Relaxed structures from a DFT study of interstitial H in Sc2O3 (Ia-3)

They can include metastable forms, forms that only their symmetry keeps from distorting, and reference structures, such as a clean host or a free molecule. Many lattices were held, and may come from another functional. Learned potentials proposed many of the starting structures, and made any amorphous part.

A supercell with the defect (1 H, 48 O and 32 Sc atoms, charge +1), relaxed in r2SCAN:
81
Lattice="0 9.8337 0 0 0 -9.8337 -9.8337 0 0" pbc="T T T"
Sc -2.371 2.131 -9.753
Sc -7.393 2.799 -9.821
Sc -4.915 4.942 -9.82
Sc -4.926 9.742 -9.752
O -6.289 1.275 -8.905
O -3.528 3.625 -8.902
O -8.441 6.205 -8.891
O -1.391 8.543 -8.889
O -0.912 1.385 -8.525
O -8.896 3.523 -8.541
O -6.207 3.971 -8.45
O -3.974 6.316 -8.547
O -5.868 8.418 -8.531
O -3.61 0.937 -8.437
O -1.289 5.856 -8.449
O -8.545 8.892 -8.446
Sc -4.915 2.456 -7.717
Sc -9.832 7.37 -7.722
Sc -7.726 4.915 -7.375
Sc -2.805 4.919 -7.38
Sc -7.034 9.831 -7.368
Sc -2.099 9.824 -7.36
Sc -9.826 2.465 -7.008
Sc -4.914 7.367 -7.013
O -8.546 0.933 -6.304
O -1.289 3.979 -6.308
O -6.204 5.86 -6.315
O -3.626 8.892 -6.307
O -5.859 1.387 -6.208
O -3.975 3.525 -6.208
O -8.892 6.305 -6.203
O -0.937 8.438 -6.198
O -8.445 3.625 -5.855
O -3.519 6.208 -5.864
O -6.308 8.544 -5.855
O -1.391 1.288 -5.844
Sc -7.398 2.095 -4.93
Sc -2.442 2.82 -4.923
Sc -9.831 4.919 -4.915
Sc -4.909 4.945 -4.94
Sc -7.379 7.024 -4.917
Sc -2.453 7.716 -4.924
Sc -9.828 9.831 -4.916
Sc -4.923 9.817 -4.927
O -6.317 3.641 -4.004
O -1.384 6.209 -3.975
O -8.445 8.542 -3.974
O -3.527 1.293 -3.939
O -8.901 1.387 -3.621
O -0.941 3.53 -3.621
O -3.626 3.999 -3.553
O -5.855 6.313 -3.63
O -3.97 8.438 -3.633
O -6.216 0.939 -3.548
O -8.536 5.85 -3.518
O -1.295 8.897 -3.515
Sc -4.953 2.503 -2.972
Sc -9.825 7.365 -2.811
Sc -7.726 0.001 -2.454
Sc -7.024 4.922 -2.462
Sc -2.105 4.923 -2.457
Sc -2.776 9.801 -2.498
Sc -0.003 2.461 -2.104
Sc -4.919 7.377 -2.114
O -1.348 0.955 -1.369
O -8.52 3.968 -1.388
O -3.627 5.873 -1.39
O -6.2 8.894 -1.374
O -5.8 3.462 -1.288
O -0.936 6.31 -1.292
O -8.896 8.44 -1.291
O -4.092 1.541 -1.197
O -8.462 1.284 -0.936
H -4.721 2.235 -0.852
O -1.374 3.634 -0.927
O -6.312 6.191 -0.944
O -3.517 8.59 -0.949
Sc -9.822 4.925 -0.001
Sc -2.446 7.028 -0.002
Sc -7.393 7.716 -0.006
Sc 0 9.816 0

A supercell with the defect (1 H, 48 O and 32 Sc atoms, charge +1), relaxed in HSE06:
81
Lattice="0 9.8337 0 0 0 -9.8337 -9.8337 0 0" pbc="T T T"
Sc -2.373 2.133 -9.754
Sc -7.393 2.798 -9.82
Sc -4.914 4.94 -9.82
Sc -4.928 9.745 -9.753
Sc -0.001 9.817 -9.832
O -6.29 1.275 -8.9
O -3.529 3.625 -8.898
O -8.442 6.205 -8.887
O -1.39 8.543 -8.885
O -0.917 1.385 -8.524
O -8.892 3.525 -8.54
O -6.207 3.967 -8.452
O -1.289 5.859 -8.45
O -3.972 6.313 -8.547
O -5.87 8.421 -8.53
O -3.61 0.94 -8.44
O -8.545 8.889 -8.448
Sc -4.915 2.456 -7.715
Sc -9.832 7.37 -7.721
Sc -7.724 4.914 -7.375
Sc -2.803 4.919 -7.379
Sc -7.035 9.831 -7.367
Sc -2.101 9.825 -7.36
Sc -9.826 2.465 -7.009
Sc -4.914 7.367 -7.014
O -8.545 0.937 -6.302
O -1.289 3.976 -6.304
O -6.204 5.863 -6.312
O -3.626 8.889 -6.306
O -5.861 1.385 -6.208
O -3.972 3.527 -6.209
O -8.89 6.302 -6.203
O -0.939 8.441 -6.198
O -8.447 3.623 -5.858
O -3.521 6.208 -5.868
O -6.306 8.543 -5.858
O -1.389 1.289 -5.847
Sc -7.398 2.095 -4.93
Sc -2.441 2.82 -4.923
Sc -9.831 4.918 -4.915
Sc -4.909 4.944 -4.941
Sc -7.379 7.025 -4.917
Sc -2.452 7.714 -4.926
Sc -9.828 9.831 -4.916
Sc -4.923 9.816 -4.928
O -6.315 3.64 -4.002
O -1.382 6.209 -3.973
O -8.445 8.541 -3.97
O -3.527 1.293 -3.934
O -8.899 1.384 -3.621
O -0.943 3.532 -3.62
O -3.626 3.996 -3.556
O -5.857 6.311 -3.63
O -3.966 8.439 -3.634
O -6.215 0.942 -3.549
O -8.535 5.853 -3.521
O -1.293 8.892 -3.518
Sc -4.952 2.503 -2.972
Sc -9.824 7.364 -2.81
Sc -7.726 0.001 -2.454
Sc -7.025 4.922 -2.463
Sc -2.105 4.924 -2.457
Sc -2.771 9.797 -2.502
Sc -0.003 2.462 -2.105
Sc -4.919 7.377 -2.116
O -1.352 0.959 -1.368
O -8.519 3.965 -1.386
O -3.625 5.878 -1.388
O -6.202 8.89 -1.371
O -5.799 3.462 -1.288
O -0.939 6.307 -1.291
O -8.894 8.443 -1.291
O -4.098 1.544 -1.193
O -3.519 8.593 -0.954
O -8.467 1.285 -0.938
H -4.726 2.237 -0.856
O -1.371 3.633 -0.929
O -6.309 6.189 -0.949
Sc -9.822 4.925 0
Sc -2.446 7.029 -0.001
Sc -7.393 7.714 -0.005

A supercell with the defect (1 H, 48 O and 32 Sc atoms, charge +1), relaxed in PBEsol:
81
Lattice="0 9.8337 0 0 0 -9.8337 -9.8337 0 0" pbc="T T T"
Sc -2.377 2.126 -9.755
Sc -7.395 2.802 -9.817
Sc -4.913 4.943 -9.816
Sc -4.927 9.749 -9.755
O -6.291 1.275 -8.9
O -3.529 3.626 -8.899
O -8.443 6.205 -8.888
O -1.389 8.542 -8.885
O -0.915 1.383 -8.525
O -8.894 3.526 -8.54
O -6.208 3.969 -8.452
O -1.289 5.858 -8.452
O -3.972 6.312 -8.546
O -5.869 8.423 -8.531
O -3.61 0.939 -8.438
O -8.545 8.89 -8.45
Sc -4.914 2.455 -7.722
Sc -9.832 7.37 -7.727
Sc -7.731 4.914 -7.374
Sc -2.809 4.919 -7.38
Sc -7.029 9.83 -7.368
Sc -2.095 9.825 -7.359
Sc -9.827 2.464 -7.003
Sc -4.914 7.368 -7.009
O -8.545 0.934 -6.301
O -1.289 3.978 -6.303
O -6.205 5.862 -6.311
O -3.626 8.889 -6.305
O -5.86 1.383 -6.209
O -3.973 3.528 -6.21
O -8.891 6.302 -6.202
O -0.938 8.441 -6.197
O -8.447 3.623 -5.857
O -3.521 6.208 -5.867
O -6.305 8.542 -5.857
O -1.388 1.289 -5.846
Sc -7.398 2.088 -4.93
Sc -2.44 2.826 -4.924
Sc -9.83 4.918 -4.914
Sc -4.908 4.945 -4.94
Sc -7.378 7.018 -4.916
Sc -2.453 7.721 -4.924
Sc -9.828 9.83 -4.915
Sc -4.923 9.815 -4.928
O -6.314 3.639 -4.001
O -1.381 6.209 -3.973
O -8.447 8.54 -3.971
O -3.527 1.292 -3.94
O -6.217 0.938 -3.552
O -8.9 1.382 -3.62
O -0.941 3.532 -3.619
O -3.624 3.998 -3.558
O -5.856 6.309 -3.628
O -3.969 8.44 -3.633
O -8.532 5.85 -3.52
O -1.296 8.894 -3.517
Sc -4.948 2.498 -2.981
Sc -9.824 7.364 -2.815
Sc -7.732 0 -2.454
Sc -7.018 4.92 -2.463
Sc -2.099 4.923 -2.456
Sc -2.779 9.801 -2.5
Sc -0.003 2.461 -2.097
Sc -4.918 7.377 -2.109
O -1.349 0.958 -1.367
O -8.516 3.965 -1.384
O -3.625 5.877 -1.386
O -6.202 8.889 -1.371
O -5.79 3.453 -1.282
O -0.937 6.306 -1.291
O -8.895 8.443 -1.291
O -4.098 1.547 -1.194
O -3.519 8.592 -0.953
O -8.465 1.284 -0.936
H -4.749 2.272 -0.873
O -1.371 3.633 -0.929
O -6.309 6.187 -0.947
Sc -9.822 4.925 0
Sc -2.445 7.024 -0.002
Sc -7.392 7.721 -0.006
Sc -0.002 9.816 0.001

A supercell with the defect (1 H, 48 O and 32 Sc atoms, charge +1), relaxed in RPBE:
81
Lattice="0 9.8337 0 0 0 -9.8337 -9.8337 0 0" pbc="T T T"
Sc -2.372 2.13 -9.753
Sc -7.394 2.798 -9.82
Sc -4.916 4.944 -9.819
Sc -4.923 9.742 -9.751
O -6.3 1.27 -8.906
O -3.52 3.63 -8.905
O -8.432 6.201 -8.893
O -1.401 8.546 -8.89
O -3.977 6.325 -8.551
O -0.907 1.391 -8.527
O -8.9 3.515 -8.544
O -5.866 8.408 -8.534
O -3.612 0.935 -8.429
O -6.204 3.973 -8.443
O -1.285 5.853 -8.442
O -8.55 8.895 -8.439
Sc -4.915 2.455 -7.718
Sc -9.832 7.369 -7.723
Sc -7.726 4.914 -7.375
Sc -2.805 4.918 -7.381
Sc -7.034 9.831 -7.369
Sc -2.098 9.825 -7.358
Sc -9.826 2.465 -7.006
Sc -4.914 7.367 -7.012
O -8.55 0.93 -6.311
O -1.285 3.982 -6.315
O -6.201 5.857 -6.322
O -3.63 8.895 -6.316
O -5.855 1.395 -6.203
O -3.978 3.517 -6.204
O -8.896 6.312 -6.199
O -0.932 8.43 -6.193
O -8.437 3.627 -5.852
O -3.51 6.204 -5.863
O -6.316 8.547 -5.852
O -1.399 1.285 -5.84
Sc -7.398 2.092 -4.93
Sc -2.441 2.821 -4.923
Sc -9.831 4.918 -4.914
Sc -4.909 4.945 -4.94
Sc -7.379 7.023 -4.917
Sc -2.452 7.717 -4.924
Sc -9.827 9.83 -4.915
Sc -4.923 9.817 -4.928
O -6.325 3.643 -4.008
O -1.392 6.205 -3.978
O -8.435 8.545 -3.975
O -3.518 1.292 -3.942
O -8.905 1.394 -3.624
O -0.937 3.522 -3.624
O -5.851 6.321 -3.634
O -3.973 8.431 -3.638
O -6.211 0.933 -3.539
O -3.629 4.005 -3.545
O -8.539 5.846 -3.511
O -1.289 8.898 -3.507
Sc -4.951 2.502 -2.976
Sc -9.824 7.364 -2.812
Sc -7.726 0.001 -2.453
Sc -7.023 4.92 -2.463
Sc -2.105 4.923 -2.456
Sc -2.775 9.802 -2.499
Sc -0.004 2.461 -2.102
Sc -4.919 7.378 -2.114
O -1.345 0.955 -1.376
O -8.524 3.969 -1.396
O -3.631 5.872 -1.398
O -6.196 8.898 -1.381
O -5.797 3.455 -1.285
O -0.932 6.317 -1.288
O -8.9 8.432 -1.288
O -4.095 1.547 -1.193
O -8.455 1.28 -0.932
H -4.734 2.252 -0.859
O -1.383 3.638 -0.925
O -6.321 6.186 -0.943
O -3.507 8.595 -0.948
Sc -9.822 4.925 -0.002
Sc -2.446 7.028 -0.003
Sc -7.393 7.717 -0.007
Sc -0.002 9.815 0
